Relaxed structures: amorphous Zn46In30Sn24 oxide

A learned potential made each cell by melting and quenching, and DFT then relaxed it at 0 K.

A cell of the glass, with its volume free (In12O57Sn10Zn19), relaxed in r2SCAN+rVV10:
98
Lattice="10.6994 0 0 0 10.6994 0 0 0 10.6994" pbc="T T T"
O 4.271 0.04 0.062
O 3.48 2.55 0.244
O 2.566 5.688 0.209
Zn 7.932 0.215 0.332
Zn 2.964 9.196 0.438
Zn 0.165 0.239 0.511
Zn 9.071 3.125 0.741
In 1.764 3.656 0.676
Zn 6.066 4.627 0.712
O 0.044 7.126 0.724
Sn 5.097 1.673 1.109
O 9.37 1.323 1.229
O 7.907 4.524 1.416
Zn 9.343 5.799 1.456
O 6.704 0.667 1.693
O 10.688 4.285 1.694
O 5.174 6.279 1.661
Sn 6.289 7.88 1.722
Zn 3.286 6.41 1.933
O 8.267 7.534 1.942
O 2.902 8.521 2.218
O 0.215 10 2.219
O 5.443 3.383 2.251
In 0.789 8.1 2.649
O 2.408 3.753 2.759
O 4.31 0.982 2.982
In 9.865 0.869 3.237
Zn 7.29 3.781 3.151
O 5.803 9.087 3.153
O 1.85 6.316 3.269
Sn 0.702 4.424 3.659
Zn 8.632 8.46 3.654
In 3.868 9.708 3.718
In 6.581 0.689 3.806
In 3.987 3.017 3.812
O 8.182 2.202 3.917
O 8.335 10.278 3.99
O 9.492 4.679 4.236
O 0.349 2.444 4.27
O 10.286 7.675 4.362
O 6.736 5.033 4.517
O 5.613 2.439 5.001
O 0 10.667 5.046
Zn 8.352 5.964 5.128
O 4.205 8.049 5.134
In 2.818 6.55 5.239
O 7.703 7.781 5.214
O 2.951 10.667 5.352
O 1.281 5.119 5.541
In 9.165 3.026 5.639
O 5.855 10.299 5.599
O 3.918 4.756 5.659
Sn 1.261 1.226 5.803
O 2.849 2.47 5.757
Zn 8.893 10.569 5.844
Sn 5.989 8.225 5.976
Sn 5.884 4.38 6.18
O 1.746 8.079 6.2
In 4.602 1.169 6.385
Sn 10.521 7.706 6.419
O 9.473 6.101 6.775
O 8.504 1.412 6.898
O 5.854 6.311 6.942
O 0.379 2.899 6.954
O 7.777 4.037 7.043
Sn 2.236 4.076 6.967
Zn 2.665 9.539 6.991
O 9.495 9.274 7.154
O 5.403 2.862 7.558
O 1.364 0.31 7.664
O 6.401 8.614 7.961
O 4.043 10.614 8.027
O 2.473 5.833 8.082
In 7.257 2.233 8.446
Zn 8.103 9.634 8.394
O 2.826 3.016 8.518
In 9.018 5.057 8.51
O 0.304 7.763 8.555
Zn 6.573 6.673 8.73
Zn 0.237 9.725 8.718
Zn 10.679 2.648 8.822
O 6.91 0.272 9.197
Zn 4.563 3.491 9.317
Zn 3.93 6.327 9.316
In 2.621 1.07 9.432
O 0.206 4.709 9.419
Sn 5.307 9.66 9.377
O 8.87 3.097 9.455
O 5.452 5.261 9.619
Sn 1.123 6.414 9.688
O 8.219 6.531 9.703
O 3.888 8.21 9.669
O 9.315 9.818 10.029
O 1.566 10.043 10.177
O 6.11 2.687 10.316
O 0.88 1.99 10.364
Zn 9.045 8.018 10.67
O 6.613 8.752 10.692

A cell of the glass, with its volume free (In12O57Sn10Zn19), relaxed in r2SCAN+rVV10:
98
Lattice="10.7088 0 0 0 10.7088 0 0 0 10.7088" pbc="T T T"
O 5.201 0.296 0.012
Zn 3.373 0.912 0.033
O 1.004 7.479 0.042
O 3.729 7.392 0.18
O 7.938 0.938 0.302
O 2.864 4.72 0.397
O 6.707 8.517 0.621
Sn 1.397 3.438 0.931
Sn 2.378 8.734 0.995
Sn 6.308 1.623 1.233
Zn 7.954 7.196 1.232
O 10.702 1.982 1.299
Zn 8.735 4.37 1.275
O 0.862 10.049 1.609
O 2.768 1.876 1.652
Zn 0.252 6.581 1.704
O 10.624 4.653 1.892
In 3.557 5.7 2.071
Zn 5.489 8.704 2.099
O 7.72 2.851 2.205
O 3.753 9.594 2.207
O 7.672 5.625 2.374
O 4.938 4.057 2.468
O 2.007 7.282 2.483
O 9.532 7.672 2.455
Zn 1.405 0.864 2.738
Zn 9.289 1.762 2.727
Zn 10.204 9.416 2.824
O 5.31 1.26 2.924
O 2.264 4.057 2.875
O 4.85 6.975 2.906
O 8.762 10.668 2.981
Sn 3.76 2.644 3.321
In 6.657 4.124 3.624
O 6.804 8.497 3.738
Zn 4.309 10.552 3.921
In 8.433 6.79 4.049
O 0.159 1.985 4.074
In 0.528 4.134 4.067
Zn 2.305 8.378 4.13
O 2.72 1.07 4.335
O 0.763 9.662 4.398
O 9.702 5.288 4.718
Sn 5.337 7.448 4.745
In 8.03 10.055 4.762
O 4.766 2.991 5.048
O 6.646 5.786 4.995
O 7.724 3.107 5.15
O 4.009 8.977 5.056
O 1.368 7.019 5.246
O 6.282 0.118 5.504
O 2.045 4.16 5.508
Sn 0.777 0.645 5.603
O 8.853 8.237 5.577
O 4.214 6.082 5.949
O 9.502 0.299 6.076
Zn 8.801 4.331 6.128
In 6.4 2.094 6.343
In 0.107 8.267 6.294
Sn 2.317 5.834 6.511
O 6.139 7.757 6.594
In 3.49 2.878 6.706
O 1.591 1.911 6.969
Sn 5.917 5.671 7.038
In 5.381 9.802 7.037
O 1.095 9.901 7.079
O 4.62 1.187 7.431
Zn 8.02 7.842 7.425
O 5.552 3.773 7.545
O 10.194 4.261 7.467
O 7.901 5.644 7.479
Zn 9.117 0.347 7.934
O 2.05 7.175 7.986
O 9.908 7.3 7.985
O 7.385 1.402 8.139
O 2.553 4.403 8.058
Zn 2.359 9.252 8.311
Sn 0.861 3.122 8.426
O 4.197 9.075 8.455
O 7.014 9.128 8.568
Sn 9.381 5.441 8.943
O 10.12 1.789 8.963
O 5.508 6.081 9.003
Zn 5.58 1.375 9.101
Zn 8.34 2.301 9.643
O 9.631 9.938 9.575
Zn 6.101 4.406 9.661
In 2.312 6.07 9.695
In 5.411 8.039 9.719
Zn 10.222 8.156 9.742
O 0.44 4.617 9.86
O 1.874 2.2 9.969
O 8.17 4.171 10.055
O 2.186 10.098 10.122
Zn 7.693 9.924 10.228
O 9.033 6.725 10.43
In 0.329 0.523 10.483
O 5.639 2.824 10.479

A cell of the glass, with its volume free (In12O57Sn10Zn19), relaxed in r2SCAN+rVV10:
98
Lattice="10.682 0 0 0 10.682 0 0 0 10.682" pbc="T T T"
In 5.332 4.659 0.376
O 3.575 5.891 0.415
Sn 9.858 5.541 0.608
Zn 1.232 2.777 0.705
O 0.919 4.734 0.946
Sn 6.93 7.663 0.864
O 2.48 8.252 0.851
O 5.102 8.649 0.971
Zn 1.039 9.606 1.128
O 2.593 0.135 1.153
Zn 9.233 0.12 1.228
O 10.229 1.897 1.212
In 6.193 1.522 1.275
O 8.687 4.111 1.42
O 8.613 6.769 1.591
Sn 3.947 7.181 1.957
O 2.596 2.915 2.051
O 5.854 6.311 2.06
O 5.738 3.498 2.164
O 10.199 9.506 2.225
O 7.413 8.952 2.447
O 7.908 1.235 2.552
Zn 1.747 4.642 2.674
O 4.916 0.937 2.938
Sn 2.918 1.163 2.863
In 9.335 2.783 2.981
Zn 6.887 5.002 3.102
Sn 9.173 8.066 3.099
O 2.864 6.072 3.202
O 10.62 6.679 3.543
O 4.469 8.06 3.825
O 0.355 3.785 3.879
O 1.832 10.511 3.913
Zn 6.343 8.375 3.988
In 5.182 2.804 4.129
Zn 7.658 0.451 4.252
O 8.16 4.092 4.251
O 7.881 7.112 4.462
Zn 3.213 9.347 4.588
O 3.189 2.252 4.684
O 5.385 4.862 4.685
Zn 0.794 7.811 4.824
In 9.759 5.263 4.885
O 9.914 9.03 4.873
O 9.364 1.352 5.077
In 3.754 6.295 5.089
Zn 0.205 0.034 5.165
O 6.487 1.689 5.35
Zn 1.583 3.427 5.306
O 6.984 9.665 5.398
O 2.391 7.934 5.774
O 2.172 5.225 5.934
Zn 6.454 5.261 6.223
O 3.975 10.122 6.166
In 8.502 8.209 6.282
Zn 2.875 1.202 6.427
O 9.992 6.62 6.534
Sn 5.766 0.166 6.606
O 9.949 3.969 6.64
Sn 8.665 2.394 6.661
O 1.246 0.074 6.79
O 1.985 2.853 7.111
O 4.674 5.957 7.097
Zn 1.161 6.526 7.128
O 7.323 3.824 7.309
O 7.36 6.682 7.291
O 4.604 1.641 7.502
Zn 2.607 9.18 7.512
O 7.34 1.061 7.734
In 3.282 4.421 7.678
Zn 8.809 5.394 7.846
O 9.201 9.436 7.85
O 6.104 9.438 8.135
Zn 0.497 3.617 8.379
O 1.276 8.01 8.425
O 9.689 1.997 8.454
In 6.047 2.688 8.546
In 5.655 7.318 8.452
In 0.675 0.591 8.735
O 1.711 5.335 8.705
Sn 7.777 10.172 9.039
O 2.751 10.559 9.014
O 3.806 8.065 9.156
O 4.34 3.683 9.335
Zn 10.178 8.45 9.322
Zn 3.441 1.782 9.414
O 9.54 4.626 9.473
O 1.553 2.335 9.591
Sn 2.12 6.866 9.98
O 6.378 6.273 10.111
O 8.008 8.522 10.116
O 10.557 10.149 10.256
O 4.962 0.768 10.395
In 8.861 2.727 10.393
O 6.767 3.108 10.404
Sn 3.811 9.747 10.518
O 7.882 0.712 10.595
O 0.153 7.124 10.583

A cell of the glass, with its volume free (In14O60Sn10Zn19), relaxed in r2SCAN+rVV10:
103
Lattice="10.8794 0 0 0 10.8794 0 0 0 10.8794" pbc="T T T"
In 7.327 0.358 0.082
O 0.373 1.271 0.079
O 5.574 4.058 0.28
Zn 4.338 5.759 0.448
O 8.707 7.464 0.535
O 0.539 6.845 0.912
In 6.578 7.987 1.116
Zn 1.911 0.7 1.191
O 3.165 2.411 1.202
Zn 9.469 9.18 1.234
O 1.9 9.522 1.228
O 5.875 1.473 1.282
O 8.852 2.159 1.309
O 0.157 4.233 1.396
Sn 9.564 5.812 1.4
O 4.455 8.448 1.359
In 7.024 3.286 1.719
O 7.488 9.859 1.963
O 3.245 5.424 2.112
In 2.015 3.513 2.541
O 8.175 4.851 2.537
Sn 3.301 9.171 2.746
O 0.853 1.742 2.754
Zn 4.574 1.663 2.775
In 1.353 6.38 2.839
O 6.234 6.803 2.752
O 9.961 9.559 3.002
O 3.189 0.201 3.051
Sn 9.838 2.062 3.136
Zn 4.974 5.382 3.166
O 10.092 6.498 3.26
O 5.767 3.552 3.355
O 7.737 1.581 3.521
Sn 8.277 10.443 3.723
O 2.004 8.075 3.833
O 3.351 2.708 3.97
O 10.016 3.677 4.167
O 1.65 4.887 4.289
Zn 6.292 7.844 4.34
Zn 0.332 9.179 4.402
Sn 8.847 5.338 4.462
O 4.551 8.813 4.516
O 9.761 0.697 4.658
O 5.297 0.863 4.679
Sn 6.496 2.466 4.947
In 2.986 0.929 5.078
O 4.51 5.841 5.06
O 7.452 9.433 5.193
O 7.507 6.669 5.345
Zn 3.364 7.445 5.327
O 7.665 4.021 5.529
In 3.306 4.158 5.5
Zn 0.37 4.127 5.623
O 1.388 10.461 5.582
Zn 5.288 10.104 5.838
O 10.47 8.356 6.023
O 1.93 2.541 6.143
O 9.979 5.559 6.145
In 0.085 1.084 6.316
O 5.136 3.333 6.321
Zn 8.653 7.937 6.345
In 6.201 5.339 6.536
O 7.271 1.613 6.715
O 2.131 7.606 6.781
O 3.805 0.339 6.966
O 10.481 2.976 7.046
Zn 0.338 6.672 7.028
Zn 0.966 9.212 7.145
Zn 7.883 10.584 7.146
O 2.353 4.881 7.36
O 5.164 6.88 7.492
O 9.701 10.768 7.536
In 8.527 3.144 7.622
O 6.133 10.036 7.569
In 5.295 1.621 7.715
Sn 1.847 3.045 8.156
O 7.179 4.546 8.212
O 8.093 7.884 8.18
O 1.226 1.12 8.283
In 3.269 6.675 8.255
Zn 2.81 10.669 8.613
In 6.113 8.261 8.733
O 3.747 2.819 8.864
O 0.247 6.914 9.039
O 0.891 9.614 9.076
O 3.49 8.734 9.183
Sn 10.474 0.301 9.372
O 9.147 1.99 9.374
Zn 9.36 7.513 9.489
O 6.194 1.596 9.575
O 0.728 3.804 9.61
Zn 6.946 5.073 9.998
O 2.806 6.264 10.22
Zn 1.008 5.522 10.301
O 3.525 0.453 10.359
O 5.919 6.683 10.409
O 6.291 9.472 10.448
In 1.706 8.24 10.458
O 9.127 10.177 10.494
Sn 4.558 2.233 10.659
O 8.86 4.678 10.701
Zn 4.356 9.682 10.731
Sn 10.168 3.004 10.815

A cell of the glass, with its volume free (In12O57Sn10Zn19), relaxed in r2SCAN+rVV10:
98
Lattice="10.6141 0 0 0 10.6141 0 0 0 10.6141" pbc="T T T"
O 9.002 7.179 0.085
O 1.083 7.409 0.145
O 4.872 1.724 0.168
O 1.432 4.673 0.189
O 3.29 9.85 0.163
Zn 6.581 0.789 0.309
Zn 7.339 6.242 0.391
In 8.588 9.195 0.454
Zn 0.341 1.081 0.696
O 7.767 2.17 0.886
In 4.986 8.526 1.063
O 5.638 4.204 1.168
O 8.527 4.559 1.226
O 3.755 6.779 1.31
O 6.607 9.886 1.614
In 2.157 3.487 1.719
In 0.002 6.792 1.814
O 6.383 7.023 1.938
Zn 3.011 0.079 1.979
O 0.273 2.501 2.113
O 9.225 8.583 2.29
O 1.096 10.484 2.312
Sn 7.093 3.314 2.371
Sn 4.948 5.67 2.465
Zn 9.87 4.083 2.929
O 4.183 9.414 2.927
O 2.855 1.771 3.034
O 1.056 4.977 2.996
O 5.844 1.831 3.126
O 3.732 4.151 3.068
Zn 7.821 7.489 3.133
O 9.204 6.08 3.273
O 1.089 7.695 3.456
Zn 10.497 9.359 3.472
O 6.408 4.875 3.648
Sn 0.894 1.371 3.713
In 6.02 10.362 3.746
O 8.388 3.126 3.938
Zn 2.847 8.336 3.866
O 9.661 0.496 3.97
O 4.045 6.663 4.111
Sn 4.351 2.387 4.393
In 2.49 5.133 4.547
O 6.892 8.484 4.59
In 10.297 6.703 4.909
O 0.156 2.781 5.094
O 4.646 0.55 5.311
O 1.7 0.565 5.403
Sn 9.024 1.671 5.441
O 10.048 8.688 5.372
O 2.969 3.325 5.534
In 7.36 4.38 5.512
In 5.479 7.143 5.53
O 7.308 0.499 5.679
O 5.697 3.113 5.765
O 2.524 8.674 5.891
O 1.195 5.872 6.038
O 9.036 5.579 6.122
In 8.269 9.287 6.199
Zn 1.575 2.148 6.433
Zn 0.763 9.807 6.429
Zn 3.908 9.936 6.698
O 8.465 3.001 6.792
O 6.419 5.824 6.827
O 3.734 5.887 6.791
O 9.728 0.295 6.964
Zn 10.184 4.204 7.02
O 5.113 8.356 7.128
In 6.065 1.649 7.168
Sn 2.246 7.178 7.163
Zn 3.294 4.082 7.464
O 1.322 3.527 7.704
Zn 8.114 6.215 7.818
O 7.989 8.154 7.855
O 0.608 8.021 8.089
O 5.118 0.093 8.271
O 4.183 2.553 8.293
O 2.279 10.436 8.273
In 5.116 6.579 8.494
Zn 6.435 9.205 8.598
Zn 9.407 0.58 8.831
O 9.521 5.002 8.815
O 6.907 2.533 8.971
O 3.058 7.547 8.986
O 4.043 4.974 9.378
Zn 10.3 6.722 9.352
Sn 3.577 0.921 9.455
O 6.879 5.051 9.525
Zn 1.031 3.273 9.554
O 7.752 10.41 9.626
O 9.945 2.252 9.738
Sn 1.645 9.033 9.68
Sn 5.353 3.534 9.856
O 5.966 7.839 9.946
Sn 8.449 3.577 10.003
O 10.543 10.088 10.208
Zn 2.687 6.101 10.466
O 2.11 1.884 10.579

A cell of the glass, with its volume free (In12O57Sn10Zn19), relaxed in r2SCAN+rVV10:
98
Lattice="10.7142 0 0 0 10.7142 0 0 0 10.7142" pbc="T T T"
O 8.074 7.294 0.153
In 1.209 4.452 0.345
O 5.286 6.819 0.328
O 5.874 9.433 0.288
O 3.059 0.337 0.428
O 3.411 4.506 0.384
O 9.873 4.781 0.476
In 1.593 9.474 0.605
O 1.474 2.488 0.739
In 5.062 0.46 1.043
O 5.351 2.479 0.97
O 1.495 6.37 0.973
In 10.018 6.844 1.041
Zn 3.501 2.789 1.23
In 8.988 10.535 1.342
Sn 6.627 7.897 1.354
Zn 4.269 5.754 1.475
Zn 8.167 4.479 1.587
O 0.222 0.15 1.928
O 3.037 8.609 2.102
O 7.583 1.013 2.197
O 0.299 8.29 2.223
O 7.978 8.992 2.479
O 9.136 6.133 2.809
Sn 1.911 7.015 2.823
In 1.081 1.924 2.868
O 9.965 2.976 2.979
O 3.073 2.715 3.09
O 6.428 6.922 3.098
O 4.933 0.057 3.183
O 3.622 5.882 3.231
O 7.417 3.963 3.265
O 1.145 5.279 3.68
Sn 8.265 2.155 3.758
In 0.259 9.629 3.817
Zn 6.792 10.394 3.779
Sn 8.195 7.478 4.038
In 3.455 9.522 4.011
O 1.815 0.265 4.247
Zn 6.119 5.189 4.16
Zn 4.847 1.937 4.26
O 9.278 0.283 4.368
Sn 2.854 4.305 4.404
In 9.955 4.655 4.384
O 1.752 8.129 4.481
O 6.713 1.403 4.842
O 4.818 3.858 4.829
O 1.316 2.906 5.019
O 9.801 8.359 5.016
O 7.241 9.004 5.166
O 8.618 6.065 5.406
O 8.878 2.975 5.57
O 3.729 1.518 5.834
O 3.886 8.568 5.808
O 5.957 6.197 5.859
Zn 2.441 7.259 6.107
Sn 9.033 9.96 6.109
Sn 1.728 1.227 6.152
O 2.941 5.32 6.213
O 10.668 4.966 6.493
In 5.753 8.136 6.5
Zn 7.461 2.071 6.639
O 0.249 10.56 6.635
Zn 5.219 4.631 6.725
Sn 9.779 6.742 6.927
Zn 10.022 3.155 7.115
O 5.651 10.272 7.223
Zn 1.647 4.362 7.269
O 0.922 7.599 7.408
O 8.192 0.405 7.532
O 5.93 2.765 7.496
O 8.835 8.5 7.508
Sn 4.552 1.207 7.644
O 1.11 2.491 7.704
O 2.7 0.262 7.83
Zn 1.319 9.508 8.12
O 5.317 5.109 8.65
O 8.807 6.081 8.565
O 9.038 2.667 8.696
O 6.154 8.11 8.657
O 3.699 2.654 8.937
Sn 6.813 10.085 8.876
Zn 9.66 0.868 8.954
O 1.659 5.134 9.072
Zn 3.562 4.736 9.182
Zn 1.457 7.027 9.342
Zn 6.813 6.197 9.422
Zn 9.06 8.242 9.403
O 5.719 0.919 9.49
Zn 8.973 4.379 9.503
O 0.541 0.01 9.612
In 2.043 1.474 9.598
O 2.671 8.531 9.588
In 5.87 3.137 9.731
Zn 4.484 8.239 9.902
O 8.487 10.193 10.046
O 0.053 8.101 10.22
O 7.258 4.465 10.545
